Relaxed structures from a DFT study of the Σ21 (541)[-111] symmetric tilt grain boundary in fcc Ag

They can include metastable forms and reference structures, such as a clean host or a free molecule. Learned potentials proposed many of the starting structures, and made any amorphous part.

One form of the boundary (Ag78), relaxed in r2SCAN:
78
Lattice="7.1102 0 0 0 7.6798 0 0 0 25.2978" pbc="T T T"
Ag 2.324 6.815 0.111
Ag 7.097 0.837 0.375
Ag 4.839 2.492 0.954
Ag 2.385 4.117 1.172
Ag 7.045 5.712 1.461
Ag 4.675 7.404 1.675
Ag 2.367 1.414 1.812
Ag 0.117 3.102 2.647
Ag 4.712 4.615 2.871
Ag 2.31 6.3 2.967
Ag 7.048 0.353 3.079
Ag 2.404 1.049 4.423
Ag 5.06 2.203 4.423
Ag 2.404 3.794 4.423
Ag 7.061 5.374 4.423
Ag 4.703 7.037 4.423
Ag 7.048 0.353 5.767
Ag 2.31 6.3 5.878
Ag 4.712 4.615 5.974
Ag 0.117 3.102 6.198
Ag 2.367 1.414 7.033
Ag 4.675 7.404 7.17
Ag 7.045 5.712 7.384
Ag 2.385 4.117 7.673
Ag 4.839 2.492 7.892
Ag 7.097 0.837 8.47
Ag 2.324 6.815 8.734
Ag 4.705 5.165 8.946
Ag 0.028 3.564 9.267
Ag 2.417 1.957 9.723
Ag 4.73 0.287 9.945
Ag 7.068 6.275 10.248
Ag 2.33 4.655 10.626
Ag 4.78 3.024 10.868
Ag 0.042 1.404 11.246
Ag 2.38 7.393 11.549
Ag 4.693 5.723 11.771
Ag 7.082 4.116 12.227
Ag 2.405 2.514 12.548
Ag 4.786 0.865 12.76
Ag 0.013 6.843 13.024
Ag 2.271 5.188 13.602
Ag 4.725 3.562 13.821
Ag 0.065 1.968 14.11
Ag 2.435 0.276 14.324
Ag 4.744 6.266 14.461
Ag 6.994 4.578 15.296
Ag 2.398 3.065 15.52
Ag 4.8 1.379 15.616
Ag 0.062 7.327 15.728
Ag 2.407 0.643 17.071
Ag 0.05 2.306 17.071
Ag 4.706 3.886 17.071
Ag 2.05 5.477 17.071
Ag 4.707 6.631 17.071
Ag 0.062 7.327 18.415
Ag 4.8 1.379 18.527
Ag 2.398 3.065 18.623
Ag 6.994 4.578 18.847
Ag 4.744 6.266 19.682
Ag 2.435 0.276 19.819
Ag 0.065 1.968 20.033
Ag 4.725 3.562 20.322
Ag 2.271 5.188 20.541
Ag 0.013 6.843 21.119
Ag 4.786 0.865 21.383
Ag 2.405 2.514 21.595
Ag 7.082 4.116 21.916
Ag 4.693 5.723 22.372
Ag 2.38 7.393 22.594
Ag 0.042 1.404 22.897
Ag 4.78 3.024 23.275
Ag 2.33 4.655 23.517
Ag 7.068 6.275 23.895
Ag 4.73 0.287 24.198
Ag 2.417 1.957 24.42
Ag 0.028 3.564 24.876
Ag 4.705 5.165 25.197

One form of the boundary (Ag80), relaxed in r2SCAN:
80
Lattice="7.1102 0 0 0 7.6798 0 0 0 25.9347" pbc="T T T"
Ag 0.08 3.326 0.518
Ag 4.763 4.96 0.77
Ag 2.308 6.554 1.039
Ag 7.041 0.56 1.244
Ag 4.724 2.255 1.389
Ag 2.479 3.945 2.231
Ag 7.087 5.459 2.444
Ag 4.678 7.15 2.55
Ag 2.297 1.198 2.658
Ag 7.066 0.204 4.002
Ag 4.763 1.903 4.002
Ag 0.311 3.049 4.002
Ag 4.777 4.645 4.002
Ag 2.318 6.221 4.002
Ag 2.297 1.198 5.347
Ag 4.678 7.15 5.454
Ag 7.087 5.459 5.56
Ag 2.479 3.945 5.773
Ag 4.724 2.255 6.616
Ag 7.041 0.56 6.76
Ag 2.308 6.554 6.966
Ag 4.763 4.96 7.234
Ag 0.08 3.326 7.486
Ag 2.341 1.662 8.052
Ag 4.7 7.659 8.305
Ag 7.095 6.002 8.551
Ag 2.389 4.383 8.816
Ag 4.762 2.78 9.311
Ag 7.093 1.112 9.553
Ag 2.35 7.114 9.839
Ag 4.738 5.483 10.137
Ag 0 3.84 10.486
Ag 2.372 2.197 10.835
Ag 4.76 0.566 11.133
Ag 0.017 6.568 11.419
Ag 2.348 4.9 11.661
Ag 4.721 3.296 12.156
Ag 0.015 1.678 12.421
Ag 2.411 0.021 12.666
Ag 4.77 6.018 12.92
Ag 7.03 4.354 13.486
Ag 2.348 2.72 13.738
Ag 4.802 1.126 14.006
Ag 0.069 7.12 14.212
Ag 2.387 5.425 14.356
Ag 4.631 3.735 15.199
Ag 0.024 2.221 15.411
Ag 2.432 0.529 15.518
Ag 4.813 6.482 15.625
Ag 4.792 1.459 16.97
Ag 2.333 3.034 16.97
Ag 6.8 4.631 16.97
Ag 2.347 5.777 16.97
Ag 0.044 7.476 16.97
Ag 4.813 6.482 18.314
Ag 2.432 0.529 18.422
Ag 0.024 2.221 18.528
Ag 4.631 3.735 18.741
Ag 2.387 5.425 19.583
Ag 0.069 7.12 19.727
Ag 4.802 1.126 19.933
Ag 2.348 2.72 20.202
Ag 7.03 4.354 20.454
Ag 4.77 6.018 21.02
Ag 2.411 0.021 21.273
Ag 0.015 1.678 21.518
Ag 4.721 3.296 21.783
Ag 2.348 4.9 22.278
Ag 0.017 6.568 22.52
Ag 4.76 0.566 22.807
Ag 2.372 2.197 23.104
Ag 0 3.84 23.453
Ag 4.738 5.483 23.802
Ag 2.35 7.114 24.1
Ag 7.093 1.112 24.386
Ag 4.762 2.78 24.628
Ag 2.389 4.383 25.123
Ag 7.095 6.002 25.388
Ag 4.7 7.659 25.634
Ag 2.341 1.662 25.887

One form of the boundary (Ag160), relaxed in r2SCAN:
160
Lattice="7.1102 7.6798 0 -7.1102 7.6798 0 0 0 25.8932" pbc="T T T"
Ag 4.663 7.721 0.088
Ag -4.786 9.292 0.145
Ag 2.356 9.43 0.27
Ag -0.016 11.054 0.332
Ag 0.128 3.325 0.96
Ag -2.333 4.923 1.09
Ag -2.312 12.658 1.117
Ag -4.757 6.587 1.235
Ag 2.314 6.554 1.36
Ag -0.052 8.22 1.435
Ag -0.096 0.593 1.499
Ag -2.457 9.905 1.559
Ag 2.466 11.676 2.4
Ag -2.149 2.386 2.475
Ag 2.523 3.967 2.654
Ag 0.027 13.325 2.662
Ag -0.042 5.532 2.763
Ag -2.44 7.195 2.808
Ag 4.656 7.243 2.859
Ag -4.875 8.891 2.895
Ag 2.355 8.93 2.928
Ag -0.079 10.581 2.952
Ag -0.145 0.356 4.258
Ag 0.196 3.108 4.279
Ag -2.407 4.623 4.271
Ag -4.787 6.267 4.265
Ag 2.314 6.321 4.265
Ag -0.07 8.001 4.263
Ag -2.519 9.681 4.258
Ag -2.216 12.423 4.273
Ag -4.873 8.902 5.622
Ag 2.348 8.948 5.59
Ag -0.08 10.599 5.564
Ag -2.441 7.207 5.719
Ag 4.653 7.262 5.661
Ag -0.043 5.546 5.772
Ag 2.516 3.979 5.891
Ag 0.025 13.341 5.872
Ag -2.167 2.399 6.086
Ag 2.459 11.692 6.141
Ag -0.094 0.614 7.018
Ag -2.455 9.927 6.959
Ag -0.054 8.243 7.088
Ag 2.313 6.579 7.166
Ag -4.758 6.609 7.294
Ag -2.338 4.946 7.446
Ag -2.318 12.682 7.412
Ag 0.119 3.345 7.577
Ag -0.017 11.08 8.186
Ag 2.354 9.456 8.251
Ag 4.663 7.75 8.432
Ag -4.785 9.318 8.373
Ag -2.395 7.642 8.632
Ag -0.012 5.992 8.755
Ag 0.002 13.779 8.839
Ag 2.427 4.384 8.956
Ag 2.398 12.137 9.193
Ag -2.318 2.778 9.281
Ag -2.399 10.452 9.686
Ag -0.027 1.106 9.789
Ag -0.018 8.81 9.877
Ag 2.347 7.166 9.994
Ag -4.724 7.112 10.21
Ag 4.751 5.528 10.297
Ag -2.364 5.434 10.418
Ag 0.031 3.798 10.529
Ag -0.037 11.587 10.943
Ag 2.36 9.952 11.056
Ag -4.754 9.86 11.171
Ag 4.723 8.275 11.261
Ag -2.347 8.224 11.476
Ag 0.017 6.579 11.593
Ag 0.026 14.281 11.677
Ag 2.396 4.934 11.781
Ag 2.309 12.606 12.201
Ag -2.406 3.248 12.288
Ag -2.433 11.001 12.518
Ag -0.005 1.607 12.632
Ag 0.01 9.394 12.719
Ag 2.394 7.745 12.84
Ag -4.663 7.639 13.034
Ag 4.786 6.067 13.092
Ag -2.356 5.929 13.216
Ag 0.016 4.306 13.278
Ag -0.128 12.034 13.907
Ag 2.333 10.437 14.036
Ag 2.312 2.701 14.063
Ag 4.757 8.773 14.182
Ag -2.314 8.806 14.307
Ag 0.052 7.14 14.382
Ag 0.096 14.767 14.445
Ag 2.457 5.455 14.505
Ag -2.466 3.684 15.347
Ag 2.149 12.973 15.422
Ag -0.027 2.035 15.608
Ag -2.523 11.392 15.6
Ag 0.042 9.828 15.71
Ag 4.875 6.468 15.842
Ag -4.656 8.117 15.805
Ag 2.44 8.165 15.755
Ag 0.079 4.778 15.898
Ag -2.355 6.43 15.875
Ag 2.216 2.937 17.22
Ag 2.519 5.679 17.205
Ag 0.07 7.359 17.209
Ag -2.314 9.039 17.212
Ag 4.787 9.092 17.211
Ag 2.407 10.737 17.217
Ag -0.196 12.252 17.226
Ag 0.145 15.003 17.205
Ag 0.08 4.761 18.51
Ag -2.348 6.411 18.536
Ag 4.873 6.458 18.568
Ag -4.653 8.098 18.608
Ag 2.441 8.153 18.666
Ag 0.043 9.813 18.718
Ag -0.025 2.019 18.819
Ag -2.516 11.381 18.838
Ag 2.167 12.961 19.032
Ag -2.459 3.668 19.088
Ag 2.455 5.433 19.905
Ag 0.054 7.117 20.035
Ag 0.094 14.745 19.964
Ag -2.313 8.781 20.112
Ag 4.758 8.751 20.241
Ag 2.318 2.678 20.358
Ag 2.338 10.413 20.392
Ag -0.119 12.015 20.524
Ag 0.017 4.28 21.133
Ag -2.354 5.903 21.197
Ag 4.785 6.042 21.319
Ag -4.663 7.61 21.378
Ag 2.395 7.718 21.578
Ag 0.012 9.367 21.701
Ag -0.002 1.581 21.786
Ag -2.427 10.976 21.902
Ag -2.398 3.223 22.139
Ag 2.318 12.582 22.228
Ag 2.399 4.907 22.633
Ag 0.027 14.254 22.736
Ag 0.018 6.55 22.824
Ag -2.347 8.194 22.94
Ag 4.724 8.248 23.156
Ag -4.751 9.832 23.244
Ag 2.364 9.926 23.365
Ag -0.031 11.561 23.476
Ag 0.037 3.773 23.89
Ag -2.36 5.408 24.003
Ag 4.754 5.5 24.117
Ag -4.723 7.084 24.208
Ag 2.347 7.136 24.423
Ag -0.017 8.781 24.539
Ag -0.026 1.079 24.624
Ag -2.396 10.425 24.727
Ag -2.309 2.753 25.148
Ag 2.406 12.112 25.234
Ag 2.433 4.359 25.464
Ag 0.005 13.753 25.578
Ag -0.01 5.965 25.666
Ag -2.394 7.615 25.787

One form of the boundary (Ag78), relaxed in r2SCAN:
78
Lattice="7.1102 0 0 0 7.6798 0 0 0 25.3291" pbc="T T T"
Ag 2.812 5.093 0.145
Ag 0.517 6.763 0.591
Ag 5.285 0.733 0.904
Ag 2.85 2.38 1.156
Ag 0.443 4.026 1.408
Ag 5.19 5.68 1.73
Ag 2.894 7.338 2.176
Ag 0.504 1.295 2.504
Ag 5.217 2.913 2.701
Ag 2.79 4.588 2.976
Ag 0.429 6.261 3.353
Ag 5.251 0.218 3.887
Ag 2.873 1.858 4.045
Ag 0.5 3.508 4.287
Ag 5.125 5.119 4.466
Ag 2.693 6.812 4.975
Ag 0.518 0.857 5.6
Ag 5.325 2.566 5.569
Ag 2.843 4.087 5.838
Ag 0.224 5.733 6.096
Ag 4.873 6.723 6.673
Ag 3.208 1.382 6.868
Ag 0.565 3.253 7.269
Ag 2.254 5.987 7.84
Ag 5.92 1.276 7.968
Ag 4.623 4.047 8.023
Ag 1.495 0.94 8.852
Ag 6.759 5.523 9.071
Ag 4.264 7.035 9.295
Ag 1.942 3.751 9.617
Ag 4.131 2.042 9.996
Ag 6.522 0.373 10.54
Ag 1.841 6.43 10.696
Ag 4.299 4.769 10.901
Ag 6.638 3.173 11.049
Ag 1.829 1.504 11.615
Ag 4.173 7.513 12.047
Ag 6.604 5.816 12.234
Ag 1.905 4.219 12.5
Ag 4.298 2.587 12.809
Ag 6.593 0.916 13.255
Ag 1.825 6.947 13.569
Ag 4.26 5.3 13.821
Ag 6.667 3.654 14.073
Ag 1.92 2 14.395
Ag 4.216 0.342 14.841
Ag 6.606 6.385 15.169
Ag 1.893 4.767 15.365
Ag 4.32 3.092 15.641
Ag 6.682 1.419 16.018
Ag 1.859 7.461 16.551
Ag 4.237 5.821 16.71
Ag 6.61 4.172 16.951
Ag 1.986 2.561 17.131
Ag 4.417 0.868 17.64
Ag 1.785 5.114 18.233
Ag 6.592 6.823 18.265
Ag 4.267 3.593 18.503
Ag 6.886 1.947 18.761
Ag 2.237 0.957 19.338
Ag 3.902 6.298 19.532
Ag 6.545 4.427 19.933
Ag 4.856 1.693 20.505
Ag 1.19 6.404 20.633
Ag 2.487 3.632 20.688
Ag 5.616 6.74 21.517
Ag 0.351 2.157 21.736
Ag 2.846 0.645 21.96
Ag 5.168 3.929 22.281
Ag 2.979 5.638 22.661
Ag 0.588 7.307 23.205
Ag 5.269 1.249 23.361
Ag 2.811 2.911 23.566
Ag 0.472 4.507 23.713
Ag 5.281 6.176 24.28
Ag 2.937 0.167 24.712
Ag 0.507 1.864 24.899
Ag 5.205 3.461 25.164

One form of the boundary (Ag160), relaxed in r2SCAN:
160
Lattice="14.2203 0 0 0 7.6798 0 0 0 25.9194" pbc="T T T"
Ag 5.906 6.002 0.132
Ag 13.045 6.077 0.13
Ag 10.644 0.062 0.259
Ag 3.577 7.608 0.746
Ag 1.175 1.593 0.875
Ag 8.313 1.669 0.871
Ag 13.037 3.299 1.091
Ag 5.898 3.252 1.186
Ag 10.668 4.997 1.324
Ag 3.498 4.885 1.485
Ag 8.269 6.645 1.564
Ag 13.055 0.584 2.033
Ag 1.232 6.57 1.961
Ag 5.965 0.554 2.305
Ag 10.661 2.259 2.342
Ag 3.512 2.129 2.534
Ag 8.247 3.885 2.643
Ag 1.094 3.816 2.754
Ag 5.834 5.501 2.899
Ag 13.025 5.567 2.958
Ag 10.645 7.251 3.049
Ag 3.655 7.164 3.742
Ag 1.19 1.052 3.826
Ag 8.33 1.231 3.794
Ag 12.971 2.731 3.961
Ag 5.851 2.797 4.057
Ag 10.596 4.456 4.122
Ag 3.4 4.39 4.235
Ag 8.155 6.181 4.287
Ag 13.087 0.112 5.089
Ag 1.349 6.165 5.183
Ag 10.646 1.833 5.34
Ag 6.059 0.259 5.396
Ag 3.483 1.746 5.499
Ag 8.19 3.515 5.523
Ag 1.032 3.312 5.571
Ag 12.98 5.037 5.642
Ag 5.686 5.192 5.622
Ag 10.54 6.77 5.677
Ag 1.095 0.725 6.986
Ag 8.425 1.043 6.986
Ag 12.92 2.37 6.983
Ag 5.83 2.627 6.983
Ag 10.565 4.19 6.982
Ag 3.289 4.252 6.981
Ag 8.058 5.982 6.98
Ag 3.697 6.999 6.987
Ag 12.978 5.044 8.319
Ag 5.688 5.195 8.339
Ag 10.541 6.776 8.283
Ag 1.032 3.318 8.392
Ag 8.19 3.519 8.442
Ag 3.483 1.751 8.467
Ag 6.057 0.262 8.574
Ag 10.646 1.838 8.629
Ag 1.344 6.17 8.796
Ag 13.085 0.119 8.882
Ag 3.402 4.397 9.726
Ag 8.157 6.188 9.674
Ag 10.597 4.465 9.841
Ag 5.852 2.803 9.908
Ag 12.972 2.74 10.003
Ag 1.19 1.061 10.141
Ag 8.33 1.238 10.172
Ag 3.654 7.171 10.226
Ag 10.646 7.26 10.912
Ag 13.026 5.577 11.004
Ag 5.836 5.51 11.062
Ag 1.096 3.827 11.208
Ag 8.248 3.894 11.32
Ag 3.512 2.138 11.431
Ag 10.662 2.268 11.622
Ag 5.964 0.562 11.66
Ag 13.054 0.593 11.934
Ag 1.231 6.58 12.006
Ag 8.27 6.655 12.399
Ag 3.5 4.895 12.477
Ag 10.67 5.007 12.639
Ag 5.899 3.262 12.777
Ag 13.038 3.31 12.872
Ag 1.175 1.603 13.09
Ag 8.314 1.678 13.092
Ag 3.576 7.618 13.219
Ag 10.644 0.072 13.705
Ag 5.907 6.011 13.831
Ag 13.045 6.087 13.835
Ag 1.184 4.381 14.051
Ag 8.323 4.428 14.146
Ag 3.552 2.683 14.283
Ag 10.722 2.795 14.445
Ag 5.952 1.034 14.524
Ag 12.988 1.11 14.92
Ag 1.165 7.096 14.992
Ag 3.559 5.421 15.302
Ag 8.255 7.126 15.265
Ag 10.709 5.551 15.494
Ag 5.974 3.795 15.603
Ag 13.126 3.863 15.714
Ag 1.196 2.113 15.918
Ag 8.386 2.179 15.859
Ag 3.575 0.429 16.009
Ag 10.565 0.516 16.702
Ag 5.89 6.448 16.754
Ag 13.03 6.628 16.785
Ag 1.249 4.949 16.921
Ag 8.369 4.883 17.017
Ag 3.625 3.224 17.082
Ag 6.066 1.499 17.247
Ag 10.821 3.29 17.195
Ag 1.134 7.567 18.048
Ag 12.871 1.515 18.143
Ag 3.575 5.847 18.3
Ag 8.161 7.421 18.356
Ag 6.031 4.165 18.482
Ag 13.188 4.368 18.53
Ag 10.737 5.934 18.459
Ag 3.68 0.91 18.637
Ag 8.534 2.488 18.582
Ag 1.241 2.643 18.602
Ag 10.524 0.68 19.947
Ag 6.163 1.697 19.94
Ag 10.931 3.427 19.94
Ag 3.655 3.49 19.942
Ag 8.391 5.052 19.942
Ag 1.3 5.31 19.943
Ag 5.795 6.637 19.946
Ag 13.125 6.954 19.945
Ag 3.679 0.904 21.243
Ag 8.532 2.485 21.299
Ag 1.242 2.635 21.279
Ag 6.03 4.161 21.402
Ag 13.189 4.361 21.352
Ag 10.737 5.929 21.427
Ag 8.163 7.417 21.534
Ag 3.574 5.842 21.588
Ag 12.877 1.51 21.756
Ag 1.135 7.561 21.842
Ag 6.063 1.491 22.633
Ag 10.818 3.283 22.686
Ag 3.624 3.215 22.801
Ag 8.368 4.877 22.868
Ag 1.248 4.939 22.963
Ag 5.891 6.442 23.132
Ag 13.031 6.618 23.101
Ag 10.567 0.508 23.186
Ag 3.574 0.42 23.872
Ag 1.194 2.103 23.964
Ag 8.384 2.17 24.022
Ag 13.125 3.853 24.168
Ag 5.972 3.786 24.28
Ag 10.708 5.542 24.39
Ag 3.559 5.411 24.582
Ag 8.256 7.118 24.62
Ag 1.166 7.086 24.894
Ag 12.989 1.1 24.966
Ag 5.951 1.025 25.358
Ag 10.721 2.785 25.437
Ag 3.55 2.673 25.599
Ag 8.322 4.418 25.737
Ag 1.182 4.37 25.832

The cleaved cell (Ag78), relaxed in r2SCAN:
78
Lattice="7.1102 0 0 0 7.6798 0 0 0 38.2978" pbc="T T F"
Ag 2.416 0.883 6.948
Ag 4.746 6.934 7.204
Ag 7.097 5.304 7.495
Ag 2.343 3.614 7.768
Ag 4.745 2.002 8.039
Ag 7.108 0.361 8.322
Ag 2.355 6.329 8.647
Ag 4.719 4.699 8.941
Ag 7.089 3.066 9.255
Ag 2.353 1.437 9.668
Ag 4.739 7.468 9.967
Ag 7.103 5.822 10.273
Ag 2.359 4.187 10.603
Ag 4.754 2.545 10.892
Ag 0.011 0.903 11.21
Ag 2.374 6.922 11.54
Ag 4.723 5.268 11.829
Ag 0 3.636 12.179
Ag 2.394 1.999 12.497
Ag 4.767 0.351 12.792
Ag 0.003 6.37 13.093
Ag 2.334 4.722 13.489
Ag 4.751 3.081 13.755
Ag 0.049 1.46 14.061
Ag 2.411 7.463 14.377
Ag 4.717 5.786 14.622
Ag 7.082 4.171 15.102
Ag 2.4 2.563 15.385
Ag 4.808 0.919 15.619
Ag 0.051 6.906 15.866
Ag 2.281 5.229 16.491
Ag 4.723 3.601 16.701
Ag 0.079 2.007 16.967
Ag 2.462 0.328 17.169
Ag 4.777 6.314 17.301
Ag 6.991 4.594 18.202
Ag 2.408 3.085 18.396
Ag 4.821 1.398 18.48
Ag 0.1 7.344 18.572
Ag 2.433 0.635 19.935
Ag 0.065 2.298 19.948
Ag 4.739 6.619 19.915
Ag 4.71 3.874 19.996
Ag 2.077 5.472 19.999
Ag 0.079 7.306 21.269
Ag 4.819 1.347 21.396
Ag 2.401 3.033 21.517
Ag 7.012 4.555 21.732
Ag 4.755 6.228 22.525
Ag 2.448 0.245 22.687
Ag 0.073 1.936 22.919
Ag 4.727 3.525 23.199
Ag 2.289 5.159 23.444
Ag 0.028 6.826 23.99
Ag 4.796 0.824 24.256
Ag 2.398 2.474 24.5
Ag 7.08 4.097 24.785
Ag 4.709 5.711 25.226
Ag 2.398 7.388 25.48
Ag 0.04 1.382 25.801
Ag 4.746 2.997 26.119
Ag 2.334 4.639 26.396
Ag 7.1 6.29 26.774
Ag 4.75 0.268 27.084
Ag 2.387 1.918 27.381
Ag 7.1 3.561 27.685
Ag 4.713 5.179 28.019
Ag 2.364 6.833 28.301
Ag 7.094 0.811 28.627
Ag 4.715 2.43 29.038
Ag 2.34 4.069 29.328
Ag 7.084 5.703 29.649
Ag 4.734 7.408 29.965
Ag 2.368 1.373 30.239
Ag 7.077 2.987 30.517
Ag 4.714 4.669 30.79
Ag 2.368 6.31 31.066
Ag 0.039 0.26 31.349

The cleaved cell (Ag78), relaxed in r2SCAN:
78
Lattice="7.1102 0 0 0 7.6798 0 0 0 38.2978" pbc="T T F"
Ag 4.805 7.552 6.811
Ag 0.018 5.921 7.077
Ag 2.349 4.279 7.408
Ag 4.725 2.602 7.631
Ag 0.035 1 7.908
Ag 2.387 7.02 8.209
Ag 4.721 5.31 8.497
Ag 7.094 3.69 8.848
Ag 2.378 2.05 9.148
Ag 4.76 0.431 9.52
Ag 0.013 6.444 9.819
Ag 2.331 4.791 10.224
Ag 4.751 3.17 10.472
Ag 0.069 1.557 10.774
Ag 2.424 7.552 11.084
Ag 4.725 5.867 11.32
Ag 7.082 4.256 11.828
Ag 2.413 2.643 12.099
Ag 4.827 1.007 12.32
Ag 0.068 6.994 12.567
Ag 2.285 5.303 13.214
Ag 4.731 3.678 13.424
Ag 0.093 2.083 13.678
Ag 2.48 0.403 13.866
Ag 4.798 6.392 13.986
Ag 7.001 4.652 14.942
Ag 2.422 3.15 15.124
Ag 4.833 1.457 15.193
Ag 0.116 7.401 15.273
Ag 2.439 0.664 16.635
Ag 4.744 6.649 16.604
Ag 0.073 2.327 16.667
Ag 4.724 3.905 16.75
Ag 2.093 5.498 16.788
Ag 0.07 7.305 17.967
Ag 4.818 1.351 18.106
Ag 2.407 3.028 18.243
Ag 7.028 4.556 18.489
Ag 4.742 6.203 19.214
Ag 2.441 0.221 19.383
Ag 0.069 1.914 19.633
Ag 4.73 3.508 19.924
Ag 2.297 5.141 20.169
Ag 0.02 6.794 20.684
Ag 4.788 0.798 20.95
Ag 2.394 2.445 21.202
Ag 7.09 4.066 21.505
Ag 4.712 5.685 21.929
Ag 2.393 7.354 22.182
Ag 0.032 1.339 22.507
Ag 4.74 2.969 22.826
Ag 2.341 4.607 23.123
Ag 7.106 6.258 23.483
Ag 4.751 0.232 23.791
Ag 2.375 1.881 24.081
Ag 7.097 3.522 24.402
Ag 4.727 5.162 24.747
Ag 2.369 6.819 25.028
Ag 0.002 0.785 25.364
Ag 4.731 2.426 25.683
Ag 2.352 4.077 25.988
Ag 7.104 5.715 26.328
Ag 4.728 7.371 26.635
Ag 2.363 1.331 26.938
Ag 7.077 2.977 27.258
Ag 4.728 4.621 27.578
Ag 2.356 6.284 27.885
Ag 7.077 0.228 28.195
Ag 4.706 1.852 28.592
Ag 2.328 3.517 28.794
Ag 7.056 5.131 29.234
Ag 4.725 6.829 29.54
Ag 2.367 0.775 29.825
Ag 7.035 2.41 30.115
Ag 4.684 4.077 30.393
Ag 2.35 5.722 30.682
Ag 0.033 7.375 30.933
Ag 2.285 3.027 31.487
